Relaxed surfaces of Zr2CoGa8 (P4/mmm)

Miller indices refer to the conventional cell with roughly a = 4.1 Å, c = 10.7 Å. A slab's termination, or an adsorbate's site, needn't be the most stable one. Unless it was free, the lattice is the bulk crystal's, which may come from another functional.

A (113) slab (5 Co, 40 Ga and 10 Zr atoms), relaxed in r2SCAN:
55
Lattice="5.7948 0 0 2.8974 13.7611 0 0 0 24.6144" pbc="T T F"
Ga 4.339 13.742 7.34
Ga 7.25 13.742 7.341
Ga 2.897 2.52 7.457
Ga 1.45 5.006 7.605
Ga 4.345 5.006 7.603
Ga 5.795 7.534 7.746
Zr 5.794 2.487 7.826
Ga 4.342 10.027 7.824
Ga 7.247 10.027 7.825
Co 5.794 11.968 7.886
Zr 2.897 7.513 8.119
Ga 4.324 11.933 9.665
Ga 7.265 11.934 9.665
Ga 5.794 0.628 9.865
Zr 2.897 0.708 10.001
Ga 1.482 3.219 10.043
Ga 4.312 3.219 10.043
Co 2.897 10.062 10.105
Ga 2.897 5.677 10.188
Zr 5.795 5.675 10.329
Ga 4.408 8.207 10.311
Ga 7.182 8.207 10.312
Ga 4.334 10.153 11.987
Ga 7.255 10.153 11.986
Zr 2.898 12.631 12.141
Ga 5.795 12.637 12.111
Ga 1.449 1.39 12.307
Ga 4.346 1.39 12.307
Co 5.795 8.271 12.307
Zr 2.897 3.91 12.474
Ga 5.795 3.904 12.503
Ga 1.461 6.389 12.628
Ga 4.334 6.388 12.628
Ga 4.408 8.335 14.303
Ga 7.181 8.334 14.303
Zr 5.794 10.866 14.286
Ga 2.898 10.864 14.426
Co 2.898 6.479 14.509
Zr 5.795 2.073 14.614
Ga 4.312 13.322 14.572
Ga 7.277 13.323 14.571
Ga 2.898 2.153 14.75
Ga 1.471 4.608 14.95
Ga 4.324 4.608 14.949
Zr 2.898 9.029 16.496
Co 5.795 4.574 16.728
Zr 2.898 0.293 16.789
Ga 1.453 6.515 16.791
Ga 4.343 6.515 16.79
Ga 5.795 9.007 16.868
Ga 4.345 11.536 17.009
Ga 7.245 11.535 17.011
Ga 5.795 0.26 17.158
Ga 1.456 2.799 17.274
Ga 4.339 2.8 17.274

A (112) slab (10 Co, 80 Ga and 20 Zr atoms), relaxed in r2SCAN:
110
Lattice="11.5896 0 0 0 12.1406 0 0 0 27.7302" pbc="T T F"
Co 11.584 11.931 7.703
Ga 1.444 10.12 8.001
Ga 10.135 10.12 8
Ga 5.798 7.645 8.235
Ga 4.486 10.043 8.169
Ga 7.118 10.041 8.164
Ga -0.001 7.715 8.253
Ga 1.44 5.248 8.588
Ga 10.145 5.246 8.595
Ga 4.329 5.253 8.588
Ga 7.263 5.252 8.593
Zr 2.884 7.722 8.661
Zr 8.707 7.718 8.666
Ga 2.907 2.851 8.827
Ga 8.68 2.852 8.827
Ga 1.562 0.434 9.232
Ga 4.41 0.428 9.192
Ga 7.179 0.429 9.195
Ga 10.021 0.439 9.234
Zr 11.586 2.832 9.209
Zr 5.795 2.884 9.272
Co 3 10.78 9.964
Co 8.589 10.786 9.971
Ga 1.417 8.959 10.627
Ga 10.166 8.961 10.629
Ga 4.395 8.896 10.697
Ga 7.203 8.897 10.7
Ga 2.898 6.414 11.041
Ga 8.691 6.415 11.057
Zr 11.584 6.459 11.133
Zr 5.8 6.414 11.159
Ga 1.465 3.982 11.294
Ga 4.3 3.976 11.32
Ga 7.293 3.976 11.329
Ga 10.121 3.982 11.305
Ga 5.797 1.465 11.623
Ga 11.587 1.454 11.588
Zr 2.892 1.508 11.667
Zr 8.697 1.51 11.684
Ga 1.472 11.193 11.831
Ga 10.111 11.194 11.84
Ga 4.378 11.193 11.861
Ga 7.218 11.194 11.871
Co 11.581 9.406 12.545
Co 5.804 9.376 12.612
Ga 1.445 7.57 13.248
Ga 7.242 7.548 13.302
Ga 4.354 7.551 13.279
Ga 10.14 7.566 13.272
Ga 0.002 5.092 13.584
Zr 2.894 5.102 13.569
Ga 5.794 5.084 13.613
Zr 8.697 5.112 13.6
Ga 1.439 2.611 13.848
Ga 4.346 2.613 13.865
Ga 7.254 2.615 13.882
Ga 10.141 2.613 13.865
Ga 2.898 0.142 14.118
Ga 8.69 0.134 14.146
Zr 11.585 0.114 14.13
Zr 5.799 0.124 14.161
Ga 1.45 9.819 14.429
Ga 4.338 9.816 14.451
Ga 7.248 9.797 14.483
Ga 10.141 9.8 14.458
Co 2.888 7.991 15.118
Co 8.701 7.961 15.185
Ga 1.474 6.173 15.859
Ga 4.315 6.174 15.869
Ga 7.22 6.173 15.899
Ga 10.171 6.173 15.89
Zr 11.584 3.716 16.047
Zr 5.8 3.718 16.064
Ga 2.895 3.761 16.107
Ga 8.695 3.772 16.143
Ga 1.399 1.25 16.401
Ga 4.392 1.249 16.411
Ga 7.227 1.244 16.436
Ga 10.161 1.244 16.425
Zr 8.698 10.908 16.598
Zr 2.892 10.952 16.571
Ga 0.001 10.951 16.673
Ga 5.794 10.953 16.689
Ga 1.489 8.47 17.03
Ga 4.298 8.471 17.034
Ga 7.275 8.407 17.104
Ga 10.116 8.405 17.101
Co 0.103 6.581 17.76
Co 5.692 6.587 17.766
Zr 2.897 2.342 18.458
Zr 8.695 2.394 18.521
Ga 1.513 4.797 18.535
Ga 4.282 4.798 18.538
Ga 7.13 4.792 18.498
Ga 10.261 4.787 18.496
Ga 0.012 2.374 18.903
Ga 5.785 2.374 18.904
Zr 5.809 9.645 19.069
Zr 11.575 9.648 19.064
Ga 1.429 12.114 19.137
Ga 4.363 12.113 19.142
Ga 7.252 12.118 19.142
Ga 10.136 12.12 19.136
Ga 2.895 9.722 19.495
Ga 8.693 9.652 19.477
Ga 1.574 7.326 19.567
Ga 4.206 7.323 19.561
Ga 7.248 7.247 19.729
Ga 10.147 7.247 19.731
Co 8.697 5.435 20.028

A (100) slab (3 Co, 24 Ga and 6 Zr atoms), relaxed in r2SCAN with the first 11 atoms held:
33
Lattice="4.0975 0 0 0 10.6684 0 0 0 25.2438" pbc="T T F"
Co 0 0 11.598
Ga 2.049 1.28 11.598
Zr 0 3.314 11.598
Ga 2.049 5.334 11.598
Zr 0 7.354 11.598
Ga 2.049 9.389 11.598
Ga 0 1.28 13.646
Ga 2.049 3.273 13.646
Ga 0 5.334 13.646
Ga 2.049 7.395 13.646
Ga 0 9.389 13.646
Ga 2.049 1.303 7.277
Ga 2.049 5.334 7.339
Ga 2.049 9.366 7.277
Co 0 0 7.56
Zr 0 3.289 7.663
Zr 0 7.379 7.663
Ga 0 1.274 9.539
Ga 2.049 3.297 9.533
Ga 0 5.334 9.543
Ga 2.049 7.371 9.533
Ga 0 9.394 9.539
Zr 0 3.325 15.564
Zr 0 7.343 15.564
Co 0 0 15.718
Ga 2.049 1.299 15.769
Ga 2.049 9.369 15.769
Ga 2.049 5.334 15.995
Ga 0 1.348 17.838
Ga 0 9.321 17.838
Ga 2.049 3.126 17.879
Ga 2.049 7.542 17.879
Ga 0 5.334 18.014

A (101) slab (6 Co, 48 Ga and 12 Zr atoms), relaxed in r2SCAN:
66
Lattice="8.1951 0 0 0 11.4282 0 0 0 26.4753" pbc="T T F"
Ga 2.049 4.894 7.711
Ga 0.028 0.418 7.918
Ga 4.069 0.418 7.918
Ga 2.049 2.25 8.45
Ga 6.146 2.202 8.505
Zr 0.103 6.898 8.45
Zr 3.994 6.898 8.45
Ga 6.146 8.784 8.623
Ga 2.049 8.873 8.656
Ga 4.195 4.075 9.102
Ga 8.098 4.075 9.102
Co 4.107 9.936 9.377
Co 8.186 9.936 9.377
Ga 6.146 11.146 9.784
Ga 2.049 11.181 9.806
Ga 6.146 6.059 10.015
Ga 2.049 6.162 10.225
Zr 4.111 1.613 10.726
Zr 8.182 1.613 10.726
Ga 4.122 8.029 10.874
Ga 8.171 8.029 10.874
Ga 2.049 3.555 11.104
Ga 6.146 3.518 11.236
Ga 0 10.406 11.738
Ga 4.098 10.406 11.738
Zr 4.126 5.392 12.066
Zr 8.166 5.392 12.066
Ga 6.146 0.847 12.528
Ga 2.049 0.873 12.499
Ga 2.049 7.282 12.804
Ga 6.146 7.286 12.77
Ga 0 2.776 13.238
Ga 4.098 2.776 13.238
Co 0 8.49 13.238
Co 4.098 8.49 13.238
Ga 2.049 9.693 13.705
Ga 6.146 9.698 13.672
Ga 2.049 4.705 13.947
Ga 6.146 4.678 13.976
Zr 0.029 0.16 14.41
Zr 4.069 0.16 14.41
Ga 0 6.574 14.737
Ga 4.097 6.574 14.737
Ga 2.049 2.033 15.24
Ga 6.146 1.997 15.371
Ga 0.024 8.951 15.601
Ga 4.073 8.951 15.601
Zr 0.013 3.938 15.749
Zr 4.084 3.938 15.749
Ga 6.146 10.818 16.25
Ga 2.049 10.921 16.46
Ga 2.049 5.834 16.692
Ga 6.146 5.799 16.669
Co 0.009 7.044 17.098
Co 4.088 7.044 17.098
Ga 0.097 1.476 17.373
Ga 4 1.476 17.373
Ga 6.146 8.107 17.819
Ga 2.049 8.196 17.853
Ga 2.049 3.35 17.971
Ga 6.146 3.302 18.025
Zr 4.201 10.082 18.025
Zr 8.092 10.082 18.025
Ga 4.126 5.134 18.557
Ga 8.167 5.134 18.557
Ga 6.146 0.658 18.764
